Relaxed point defects in PbMg39O40 (C2/m)

Each is one defect in a periodic cell, named by the atoms that it adds and removes. Nearby atoms may have rearranged, and its site needn't be the most stable one. Unless it was free, the lattice is the bulk crystal's, which may come from another functional.

Pb in place of one O atom (Mg39O39Pb2, charge -2), loosely relaxed in r2SCAN:
80
Lattice="-2.4481 0 8.658 -7.3479 -6.0013 -0.0006 7.3479 -6.0013 0.0006" pbc="T T T"
O 3.699 -8.944 0.044
O 3.672 -6.003 0.002
O 3.7 -3.061 0.045
O -3.53 -6.003 0.111
Pb 7.253 -6.011 0.118
Mg -2.392 -7.493 0.873
Mg 4.872 -7.487 0.924
O 1.23 -7.444 0.872
O 1.23 -4.561 0.871
Mg -2.392 -4.512 0.872
Mg 4.871 -4.516 0.922
O 1.354 -10.255 1.024
O 1.36 -1.752 1.028
O -1.211 -8.962 1.685
Mg -4.811 -6.004 1.696
O -1.18 -6.003 1.74
O -1.211 -3.04 1.684
Mg 2.475 -8.907 1.807
Mg 2.457 -6.002 1.768
Mg 2.476 -3.098 1.809
O 5.822 -5.992 2.101
Mg -0.024 -10.43 2.568
O -3.605 -7.508 2.592
Mg 0.013 -7.484 2.601
O 3.616 -7.526 2.63
O -3.605 -4.498 2.589
Mg 0.013 -4.521 2.601
O 3.615 -4.478 2.632
Mg -0.023 -1.573 2.572
O -6 -6.003 3.294
Mg -2.42 -8.981 3.426
Mg -2.404 -6.003 3.447
O 1.185 -6.002 3.449
Mg -2.421 -3.024 3.424
O 1.227 -8.958 3.473
O 1.227 -3.047 3.476
Mg 4.879 -6.002 3.719
O -1.186 -10.329 4.209
O -1.193 -1.674 4.209
Mg -4.811 -7.535 4.257
O -1.216 -7.467 4.31
Mg 2.384 -7.501 4.317
Mg -4.809 -4.47 4.254
O -1.216 -4.537 4.309
Mg 2.385 -4.506 4.318
Mg -7.028 -5.993 4.85
O -3.668 -8.941 5.116
O -3.629 -6.003 5.141
O 3.463 -6.005 5.132
O -3.668 -3.066 5.112
Mg -0.01 -9.022 5.208
Mg -0.011 -6.002 5.181
Mg -0.012 -2.978 5.209
O -5.945 -7.552 5.911
O -5.945 -4.455 5.906
Mg -2.614 -10.229 6.039
O 1.179 -7.503 6.048
Mg -2.443 -7.431 6.044
Mg -2.443 -4.573 6.042
O 1.182 -4.502 6.048
Mg -2.619 -1.774 6.035
Pb -8.431 -6.008 6.712
Mg -4.952 -8.933 6.883
O -1.244 -8.809 6.947
Mg -4.95 -6.004 6.908
O -1.22 -6.002 6.919
Mg 2.428 -6.004 6.888
O -1.244 -3.196 6.947
Mg -4.954 -3.075 6.88
O -3.862 -10.279 7.699
O -3.867 -1.73 7.692
O -3.674 -7.454 7.779
Mg -0.001 -7.447 7.789
O -3.675 -4.552 7.778
Mg 0 -4.558 7.789
Mg -7.284 -7.729 8.02
Mg -7.287 -4.276 8.022
Mg -2.451 -8.928 8.639
Mg -2.45 -3.079 8.638
Mg -2.444 -6.003 8.652

Pb in place of one O atom (Mg39O39Pb2, charge -4), loosely relaxed in r2SCAN:
80
Lattice="-2.4481 0 8.658 -7.3479 -6.0013 -0.0006 7.3479 -6.0013 0.0006" pbc="T T T"
O 3.705 -8.946 0.028
Mg 0 -5.99 0.002
O 3.707 -3.061 0.034
O -3.499 -6.009 0.107
Pb -0.144 -11.915 0.243
Mg -2.39 -7.484 0.889
O 1.219 -7.474 0.876
Mg 4.918 -7.47 0.877
Mg -2.384 -4.513 0.885
O 1.229 -4.543 0.881
Mg 4.904 -4.525 0.902
O 1.572 -1.673 1.122
O 1.639 -10.383 1.173
O -1.239 -8.879 1.725
O -1.165 -5.996 1.736
O -1.223 -3.084 1.698
Mg 2.5 -8.884 1.811
Mg -4.761 -6.026 1.765
Mg 2.477 -6.005 1.764
Mg 2.49 -3.123 1.814
O 5.644 -6.021 2.104
Mg 0.001 -10.41 2.503
Mg -0.023 -1.546 2.49
O -3.553 -7.487 2.644
Mg 0.003 -7.484 2.6
O 3.586 -7.542 2.648
O -3.525 -4.522 2.647
Mg 0.006 -4.504 2.591
O 3.59 -4.464 2.653
O -6.002 -6.015 3.349
Mg -2.417 -8.984 3.431
O 1.164 -6.001 3.432
Mg -2.414 -3.015 3.422
O 1.213 -8.951 3.473
Mg -2.389 -6.001 3.473
O 1.213 -3.049 3.476
Mg 4.884 -5.997 3.774
O -1.163 -10.346 4.154
Mg -4.83 -7.524 4.242
Mg -4.818 -4.488 4.23
O -1.171 -1.66 4.163
O -1.229 -7.466 4.335
Mg 2.352 -7.509 4.315
O -1.226 -4.535 4.329
Mg 2.349 -4.503 4.322
Mg -7.063 -5.991 4.883
O -3.684 -8.928 5.096
O 3.412 -6.01 5.099
O -3.678 -3.08 5.086
Mg -0.058 -9.058 5.223
O -3.627 -6.006 5.174
Mg -0.047 -6.001 5.182
Mg -0.057 -2.954 5.214
O -5.951 -7.537 5.892
O -5.941 -4.477 5.874
O 1.089 -7.514 6.014
O 1.078 -4.496 6.008
Mg -2.696 -1.75 6.049
Mg -2.707 -10.25 6.079
Mg -2.47 -7.444 6.062
Mg -2.47 -4.557 6.064
Pb -8.502 -6.012 6.75
Mg -5.016 -8.922 6.867
Mg -4.951 -6.005 6.9
O -1.26 -6.001 6.936
Mg 2.365 -6.024 6.856
Mg -5.006 -3.102 6.864
O -1.303 -8.804 6.964
O -1.295 -3.194 6.965
O -4.065 -10.374 7.518
O -4.012 -1.68 7.536
O -3.697 -7.477 7.783
Mg -0.038 -7.469 7.795
O -3.697 -4.538 7.779
Mg -0.037 -4.541 7.797
Mg -7.266 -7.657 8.076
Mg -7.274 -4.36 8.096
Mg -2.505 -9.044 8.646
O 1.162 -6.01 8.649
Mg -2.49 -2.87 8.635

Pb in place of one O atom (Mg39O39Pb2, charge +3, atomic moments summing to 0.7 μB), loosely relaxed in r2SCAN:
80
Lattice="-2.4481 0 8.658 -7.3479 -6.0013 -0.0006 7.3479 -6.0013 0.0006" pbc="T T T"
O 3.674 -8.947 0.049
O -3.757 -6.002 0.006
O 3.641 -6.001 0.014
O 3.674 -3.056 0.049
Mg -0.016 -8.939 0.051
Mg 0.023 -6.002 0.058
Mg -0.017 -3.065 0.051
Mg -2.421 -7.552 0.93
O 1.205 -7.473 0.873
Mg 4.848 -7.502 0.876
Mg -2.421 -4.452 0.93
O 1.205 -4.53 0.873
Mg 4.848 -4.501 0.876
O 1.319 -10.336 0.973
O 1.319 -1.668 0.973
O -1.226 -9.022 1.745
Mg 2.441 -8.889 1.729
Mg -4.832 -6.002 1.739
O -1.251 -6.002 1.739
Mg 2.4 -6.002 1.732
Mg 2.441 -3.114 1.729
O -1.226 -2.982 1.744
O 6.078 -6.002 1.784
Mg -0.005 -10.477 2.627
O -3.627 -7.523 2.566
Mg -0.033 -7.488 2.615
O 3.617 -7.494 2.613
O -3.627 -4.481 2.565
Mg -0.033 -4.516 2.615
O 3.617 -4.509 2.614
Mg -0.005 -1.527 2.626
O -6.033 -6.002 3.34
Mg -2.454 -8.988 3.418
Mg 4.755 -6.002 3.397
Mg -2.454 -3.017 3.418
O 1.179 -8.973 3.493
Mg -2.443 -6.002 3.455
O 1.163 -6.002 3.473
O 1.179 -3.031 3.492
Mg -4.785 -7.745 4.105
Mg -4.784 -4.258 4.105
O -1.368 -10.415 4.282
Mg 2.343 -7.46 4.328
Mg 2.342 -4.543 4.328
O -1.366 -1.591 4.28
O -1.292 -7.493 4.356
O -1.292 -4.511 4.356
O -3.756 -8.959 5.166
Mg -0.046 -8.957 5.216
Mg -5.839 -6 5.193
O -3.863 -6.001 5.203
Mg -0.073 -6.002 5.204
O 3.6 -6.002 5.215
O -3.756 -3.044 5.166
Mg -0.046 -3.047 5.216
Pb -8.189 -6.004 5.713
Mg -2.764 -10.28 6.053
Mg -2.505 -7.474 6.072
O 1.146 -7.492 6.072
Mg -2.505 -4.53 6.073
O 1.146 -4.511 6.071
Mg -2.764 -1.724 6.053
O -6.088 -7.595 6.182
O -6.088 -4.406 6.183
O -1.286 -9.084 6.944
O -1.294 -6.002 6.929
Mg 2.317 -6.001 6.927
O -1.286 -2.92 6.944
Mg -4.976 -9 6.959
Mg -4.976 -3.003 6.96
Mg -4.778 -6.002 7.267
O -3.834 -10.396 7.754
O -3.67 -7.506 7.85
Mg -0.036 -7.459 7.806
O -3.669 -4.499 7.85
Mg -0.037 -4.544 7.806
O -3.832 -1.608 7.755
Mg -7.255 -7.684 7.944
Mg -7.254 -4.32 7.944
Pb -9.698 -6.001 8.546

Pb in place of one O atom (Mg39O39Pb2, charge +1, atomic moments summing to 0.7 μB), loosely relaxed in r2SCAN:
80
Lattice="-2.4481 0 8.658 -7.3479 -6.0013 -0.0006 7.3479 -6.0013 0.0006" pbc="T T T"
O 3.696 -8.941 0.048
O -3.636 -6.004 0.038
Mg -0.005 -6.003 0.001
O 3.692 -6.003 0.012
O 3.699 -3.068 0.05
Pb 7.24 -6.001 0.167
Mg 4.821 -7.551 0.89
Mg -2.411 -7.486 0.873
O 1.233 -7.459 0.879
Mg -2.412 -4.52 0.873
O 1.233 -4.547 0.88
Mg 4.823 -4.456 0.891
O 1.305 -10.306 0.996
O 1.304 -1.699 0.998
O -1.212 -8.987 1.708
Mg -4.79 -6.002 1.717
O -1.205 -6.003 1.734
Mg 2.445 -6.003 1.748
O -1.212 -3.018 1.709
Mg 2.473 -8.921 1.81
O 6.022 -6.002 1.85
Mg 2.473 -3.085 1.811
Mg 0.042 -10.347 2.617
O -3.625 -7.514 2.584
Mg 0.012 -7.465 2.603
O 3.677 -7.494 2.624
O -3.624 -4.492 2.583
Mg 0.012 -4.539 2.603
O 3.677 -4.512 2.625
Mg 0.042 -1.657 2.62
O -6.024 -6.002 3.285
Mg -2.42 -8.972 3.423
Mg -2.42 -3.032 3.423
O 1.238 -8.959 3.486
Mg -2.416 -6.003 3.453
O 1.22 -6.002 3.466
Mg 4.874 -6.003 3.549
O 1.238 -3.046 3.487
O -1.186 -10.451 4.239
O -1.185 -1.551 4.241
Mg -4.824 -7.52 4.279
O -1.217 -7.491 4.313
Mg 2.409 -7.491 4.327
Mg -4.822 -4.484 4.277
O -1.217 -4.514 4.314
Mg 2.409 -4.514 4.328
Mg -7.079 -5.995 4.807
O -3.698 -8.931 5.133
O -3.698 -3.075 5.131
Mg -0.002 -8.98 5.207
O -3.659 -6.003 5.157
Mg -0.006 -6.002 5.183
O 3.613 -6.002 5.181
Mg -0.004 -3.022 5.209
Mg -2.603 -10.198 5.995
O -6.059 -7.512 5.971
O -6.054 -4.489 5.967
Mg -2.609 -1.81 5.998
O 1.209 -7.5 6.057
Mg -2.446 -7.422 6.05
Mg -2.445 -4.584 6.05
O 1.21 -4.503 6.057
Pb -8.444 -5.997 6.752
Mg -4.942 -8.948 6.894
O -1.242 -8.829 6.941
Mg -4.93 -6.002 6.918
O -1.225 -6.003 6.922
Mg 2.405 -6.003 6.882
O -1.242 -3.178 6.944
Mg -4.942 -3.057 6.894
O -3.823 -10.346 7.751
O -3.694 -7.47 7.782
Mg -0.009 -7.426 7.789
Mg -0.009 -4.58 7.789
O -3.694 -4.537 7.782
O -3.826 -1.661 7.755
Mg -7.274 -7.812 7.97
Mg -7.275 -4.198 7.963
Mg -2.458 -8.892 8.652
Mg -2.458 -3.114 8.654

Pb in place of one O atom (Mg39O39Pb2, charge -1, atomic moments summing to 0.8 μB), loosely relaxed in r2SCAN:
80
Lattice="-2.4481 0 8.658 -7.3479 -6.0013 -0.0006 7.3479 -6.0013 0.0006" pbc="T T T"
O 3.696 -8.95 0.047
O 3.677 -6.003 0.003
O 3.697 -3.058 0.048
O -3.531 -6.002 0.116
Pb 7.235 -6.004 0.159
Mg -2.387 -7.488 0.88
O 1.233 -7.451 0.873
Mg 4.845 -7.523 0.898
O 1.233 -4.555 0.874
Mg -2.387 -4.516 0.88
Mg 4.846 -4.483 0.898
O 1.34 -10.27 1.024
O 1.341 -1.736 1.027
O -1.209 -8.972 1.692
Mg -4.8 -6.003 1.714
O -1.179 -6.003 1.744
O -1.209 -3.032 1.692
Mg 2.477 -8.913 1.808
Mg 2.448 -6.003 1.751
Mg 2.478 -3.093 1.809
O 5.898 -6 1.992
Mg 0.016 -10.386 2.589
O -3.61 -7.514 2.595
Mg 0.012 -7.477 2.6
O 3.643 -7.511 2.621
O -3.61 -4.492 2.595
Mg 0.013 -4.528 2.6
O 3.643 -4.495 2.622
Mg 0.017 -1.619 2.591
O -6.018 -6.003 3.304
Mg -2.417 -8.979 3.426
O 1.192 -6.002 3.449
Mg -2.417 -3.026 3.426
O 1.232 -8.956 3.48
Mg -2.409 -6.003 3.452
O 1.232 -3.049 3.481
Mg 4.862 -6.003 3.626
O -1.184 -10.385 4.204
O -1.185 -1.618 4.206
Mg -4.816 -7.527 4.27
O -1.217 -7.479 4.311
Mg 2.385 -7.494 4.318
Mg -4.816 -4.478 4.269
O -1.217 -4.525 4.311
Mg 2.386 -4.512 4.319
Mg -7.072 -5.998 4.843
O -3.68 -8.942 5.12
O 3.49 -6.004 5.123
O -3.68 -3.064 5.118
Mg -0.016 -9.012 5.215
O -3.638 -6.003 5.152
Mg -0.012 -6.002 5.183
Mg -0.016 -2.991 5.216
O -5.984 -7.539 5.931
O -5.984 -4.465 5.929
Mg -2.627 -10.248 6.01
Mg -2.443 -7.434 6.048
Mg -2.443 -4.57 6.048
Mg -2.632 -1.756 6.009
O 1.187 -7.503 6.051
O 1.188 -4.502 6.051
Pb -8.43 -5.998 6.743
Mg -4.948 -8.939 6.885
O -1.242 -8.816 6.941
Mg -4.943 -6.003 6.918
O -1.222 -6.003 6.919
Mg 2.417 -6.003 6.882
O -1.242 -3.189 6.942
Mg -4.948 -3.066 6.885
O -3.859 -10.303 7.721
O -3.861 -1.703 7.721
O -3.678 -7.461 7.778
Mg -0.006 -7.444 7.786
Mg -0.005 -4.561 7.786
O -3.678 -4.544 7.778
Mg -7.266 -7.733 8.014
Mg -7.266 -4.276 8.012
Mg -2.446 -8.92 8.634
Mg -2.446 -3.086 8.635
Mg -2.444 -6.003 8.652

Pb in place of one O atom (Mg39O39Pb2, charge -3, atomic moments summing to 0.6 μB), loosely relaxed in r2SCAN:
80
Lattice="-2.4481 0 8.658 -7.3479 -6.0013 -0.0006 7.3479 -6.0013 0.0006" pbc="T T T"
O 3.693 -8.954 0.039
Mg -0.005 -6.001 0
O 3.632 -6.002 0.003
O 3.69 -3.048 0.038
O -3.514 -6.001 0.111
Pb 7.201 -5.997 0.2
Mg -2.391 -7.491 0.879
O 1.22 -7.46 0.876
Mg 4.885 -7.483 0.904
Mg -2.388 -4.512 0.88
O 1.22 -4.544 0.876
Mg 4.883 -4.521 0.906
O 1.494 -10.314 1.097
O 1.487 -1.692 1.093
O -1.224 -8.934 1.698
Mg -4.801 -6.004 1.726
O -1.18 -6.001 1.741
O -1.223 -3.067 1.697
Mg 2.487 -8.898 1.816
Mg 2.459 -6.002 1.767
Mg 2.485 -3.104 1.815
O 5.734 -6.01 2.126
Mg -0.024 -10.439 2.538
Mg -0.029 -1.561 2.538
O -3.577 -7.496 2.616
Mg 0.002 -7.49 2.596
O 3.594 -7.536 2.642
O -3.574 -4.509 2.617
Mg 0.003 -4.513 2.595
O 3.596 -4.467 2.64
O -6.007 -6.002 3.332
Mg -2.425 -8.981 3.427
O 1.164 -6.002 3.439
Mg -2.425 -3.023 3.427
O 1.213 -8.953 3.477
Mg -2.406 -6.002 3.458
O 1.213 -3.05 3.477
Mg 4.869 -6.001 3.755
O -1.19 -10.33 4.19
Mg -4.826 -7.529 4.246
Mg -4.823 -4.474 4.247
O -1.193 -1.675 4.196
O -1.231 -7.466 4.317
Mg 2.356 -7.502 4.318
O -1.23 -4.539 4.317
Mg 2.356 -4.503 4.318
Mg -7.048 -6.002 4.878
O -3.684 -8.933 5.103
O 3.421 -6.002 5.112
O -3.681 -3.069 5.104
Mg -0.043 -9.035 5.214
O -3.636 -6.002 5.158
Mg -0.04 -6.002 5.183
Mg -0.041 -2.97 5.212
O -5.955 -7.54 5.902
O -5.953 -4.465 5.9
O 1.119 -7.506 6.027
O 1.119 -4.498 6.027
Mg -2.677 -10.239 6.055
Mg -2.461 -7.438 6.055
Mg -2.46 -4.564 6.055
Mg -2.671 -1.76 6.053
Pb -8.464 -6.007 6.738
Mg -4.997 -8.923 6.871
Mg -4.951 -6.002 6.906
O -1.248 -6.001 6.931
Mg 2.39 -6.003 6.875
Mg -4.994 -3.081 6.87
O -1.278 -8.807 6.956
O -1.275 -3.192 6.957
O -3.979 -10.323 7.59
O -3.974 -1.683 7.59
O -3.692 -7.465 7.779
Mg -0.026 -7.459 7.794
O -3.69 -4.538 7.779
Mg -0.025 -4.546 7.795
Mg -7.289 -7.681 8.055
Mg -7.281 -4.326 8.063
Mg -2.474 -9.02 8.642
Mg -2.474 -2.979 8.643

Pb in place of one Mg atom (Mg38O40Pb2, charge +2), loosely relaxed in r2SCAN:
80
Lattice="-2.4481 0 8.658 -7.3479 -6.0013 -0.0006 7.3479 -6.0013 0.0006" pbc="T T T"
O -3.674 -9 0
O -3.695 -5.987 0.008
O 3.68 -6.011 0.011
O 1.164 -7.408 0.816
Mg -2.383 -4.545 0.841
O 1.251 -10.468 0.887
Mg -2.449 -7.502 0.863
Mg 4.911 -7.495 0.857
O 1.221 -4.507 0.862
Mg 4.842 -4.461 0.881
O 1.309 -1.622 0.931
O -1.198 -9.01 1.72
O -1.223 -6.002 1.73
Mg 2.433 -5.909 1.731
O -1.236 -2.994 1.718
Pb 2.473 -8.967 1.761
Mg -4.833 -6.097 1.773
Mg 2.469 -3.032 1.757
O 6.02 -6.01 1.86
O -3.645 -7.518 2.608
Mg -0.063 -7.455 2.621
O 3.718 -7.432 2.645
O -3.589 -4.584 2.645
Mg 0.009 -4.509 2.602
O 3.662 -4.486 2.612
Mg 0.01 -1.549 2.648
Mg -0.076 -10.503 2.677
O -6.115 -5.986 3.433
Mg -2.457 -8.99 3.467
Mg -2.418 -6.03 3.494
O 1.234 -6.017 3.455
Mg 4.884 -5.967 3.53
Mg -2.364 -3.03 3.507
O 1.224 -3.013 3.476
O 1.156 -8.994 3.569
O -1.238 -10.486 4.343
Mg -4.881 -7.52 4.33
O -1.234 -7.498 4.34
O -1.205 -4.509 4.332
Mg 2.436 -4.483 4.336
O -1.207 -1.522 4.325
Mg 2.428 -7.456 4.407
Mg -4.878 -4.548 4.385
O -3.67 -8.99 5.182
Mg -0.036 -8.984 5.228
Mg -7.307 -6.019 5.153
O -3.669 -6.009 5.198
Mg -0.013 -5.988 5.187
O 3.673 -5.998 5.222
O -3.67 -3.005 5.153
Mg 0.017 -3.014 5.201
Mg -2.465 -10.458 6.009
O -6.105 -7.503 6.045
O -6.1 -4.5 6.045
Mg -2.424 -1.54 5.991
Mg -2.463 -7.485 6.055
O 1.206 -7.487 6.057
Mg -2.433 -4.516 6.053
O 1.203 -4.5 6.051
O -8.476 -6.007 6.783
Mg -4.932 -8.969 6.888
Mg -4.886 -6.013 6.919
O -1.225 -5.992 6.916
Mg 2.378 -5.973 6.885
Mg -4.88 -3.031 6.864
O -1.231 -2.991 6.929
O -1.225 -9.012 6.956
O -3.78 -10.389 7.72
Mg -0.005 -7.45 7.727
Mg -7.284 -4.516 7.699
O -3.738 -1.594 7.726
Mg -7.291 -7.544 7.767
O -3.693 -7.475 7.782
O -3.664 -4.517 7.775
Mg -0.005 -4.49 7.784
Mg -2.526 -8.92 8.601
Mg -2.465 -5.973 8.63
O -6.05 -2.995 8.563
Pb -2.46 -0.025 8.624
Mg -2.43 -3.081 8.654

One Pb vacancy (Mg78O80Pb, charge -2), relaxed in r2SCAN:
159
Lattice="4.8998 6.0013 8.6586 -4.8998 6.0013 -8.6586 -9.796 6.0013 8.6574" pbc="T T T"
Mg -4.902 7.458 -6.153
O -3.665 6.001 -5.207
O -6.124 7.531 -4.341
Mg -4.863 6.002 -3.543
O -8.569 9.019 -3.489
Mg -4.888 9.001 -3.489
Mg -7.346 7.538 -2.654
O -3.647 4.493 -2.614
O -3.647 7.51 -2.614
O -5.988 6.001 -1.918
Mg -2.442 3.005 -1.75
Mg -2.432 6.002 -1.747
O -6.128 9 -1.726
Mg -2.442 8.998 -1.75
Mg -9.855 9.059 -1.748
O -8.703 7.665 -0.965
O -1.3 1.603 -0.932
Mg -4.84 4.467 -0.89
O -1.225 4.523 -0.868
Mg -4.84 7.536 -0.89
O -1.225 7.48 -0.869
O -1.3 10.4 -0.932
O -8.574 10.534 -0.866
Mg -4.866 10.511 -0.87
Mg -12.343 10.554 -0.825
Mg 0.001 2.911 0
O -3.659 2.993 -0.006
Pb -7.348 6.001 -0.001
O -3.681 6.001 -0.005
Mg 0 6.001 0
O -3.66 9.01 -0.006
Mg -7.348 9.07 -0.001
Mg 0 9.092 -0.001
Mg -2.353 10.554 0.823
Mg -2.425 4.483 0.853
Mg -2.426 7.52 0.853
Mg -9.83 10.51 0.868
O -6.121 10.534 0.864
O -5.992 7.665 0.963
O -1.219 3.003 1.724
O -1.222 6.001 1.732
O -8.567 8.999 1.724
O -1.22 8.999 1.724
Mg -4.84 9.058 1.746
Mg -12.331 12.002 1.677
O -8.574 12.002 1.731
Mg -4.878 12.002 1.727
Mg -4.835 6.001 1.758
O -1.31 12.003 1.846
Mg -0.002 10.546 2.506
O -3.639 4.504 2.608
Mg 0.012 4.492 2.587
O -3.64 7.499 2.609
Mg 0.013 7.511 2.587
O -11.001 10.502 2.606
Mg -7.348 10.512 2.603
O -3.688 10.504 2.614
O -11.001 13.503 2.607
Mg -7.348 13.494 2.603
O -3.688 13.501 2.613
Mg -7.35 7.538 2.652
Mg -2.428 2.996 3.441
O -6.115 6.001 3.446
Mg -2.428 9.006 3.441
O 1.222 3.013 3.477
Mg -2.421 6.001 3.463
O 1.223 6.001 3.47
Mg -9.807 9 3.487
O -6.127 9.019 3.487
O 1.222 8.99 3.477
Mg -9.814 12.003 3.457
O -6.126 12.003 3.467
Mg -2.453 12.002 3.466
Mg -4.885 4.494 4.322
O -1.22 4.506 4.33
O -8.571 7.53 4.339
Mg -4.885 7.508 4.323
O -1.22 7.497 4.33
Mg -12.241 10.495 4.305
O -8.576 10.507 4.327
Mg -4.91 10.496 4.334
O -1.224 10.474 4.317
Mg -12.241 13.51 4.305
O -8.576 13.498 4.327
Mg -4.91 13.509 4.334
Mg 2.445 4.494 4.352
Mg 2.445 7.509 4.352
Mg -7.342 6.001 5.19
O -3.67 6.001 5.19
Mg 0.018 6.001 5.2
O -11.018 9.014 5.179
Mg -7.367 8.998 5.215
O -3.669 8.985 5.169
Mg 0.012 9.004 5.17
O -11.019 12.003 5.186
Mg -7.374 12.003 5.194
O -3.681 12.002 5.211
O -11.018 14.991 5.179
Mg -7.367 15.008 5.215
O -6.107 4.503 6.043
O -6.108 7.5 6.043
O -6.156 10.505 6.048
Mg -2.446 10.466 6.005
O -6.156 13.5 6.048
Mg -2.447 4.51 6.054
O 1.205 4.501 6.05
Mg -2.447 7.492 6.054
O 1.205 7.502 6.05
Mg -9.808 10.493 6.07
Mg -9.808 13.512 6.07
Mg -9.793 7.458 6.151
O -8.486 6.001 6.81
Mg -4.917 6.002 6.929
O -1.221 6.002 6.925
Mg -4.956 8.946 6.91
O -8.576 9.005 6.932
O -1.228 9.005 6.932
O -8.573 12.003 6.924
Mg -4.961 12.003 6.898
O -8.576 15.001 6.932
Mg 2.536 6.002 6.979
O -3.803 10.339 7.694
Mg -7.443 7.45 7.834
O -3.675 7.47 7.792
Mg 0.034 7.493 7.789
Mg -7.37 10.484 7.804
Mg -7.37 13.521 7.804
O -6.131 6.001 8.658
Mg -2.448 6.001 8.658
O 1.235 6.001 8.657
Mg -2.448 8.934 8.658
O -6.136 8.994 8.662
O -6.114 12.002 8.662
O -6.136 15.011 8.662
Mg -4.93 7.493 9.526
O -1.221 7.47 9.523
Mg 2.547 7.45 9.482
O -8.571 10.524 9.525
Mg -4.955 10.468 9.547
O -8.571 13.481 9.525
Mg -4.956 13.537 9.547
O -8.495 7.604 9.588
O -1.092 10.339 9.622
O -8.496 16.401 9.588
Mg 0.06 8.945 10.405
Mg -7.354 9.006 10.406
O -3.667 9.004 10.383
Mg -7.363 12.002 10.403
Mg -7.354 14.999 10.406
O -3.808 12.003 10.574
O -6.148 10.494 11.271
Mg -2.45 10.466 11.311
O -6.149 13.511 11.271
Mg -4.907 9.003 12.145
O -1.227 8.984 12.146
Mg -4.932 12.002 12.2
O -3.671 10.473 12.998
O -6.13 12.003 13.864
Mg -4.894 10.546 14.809
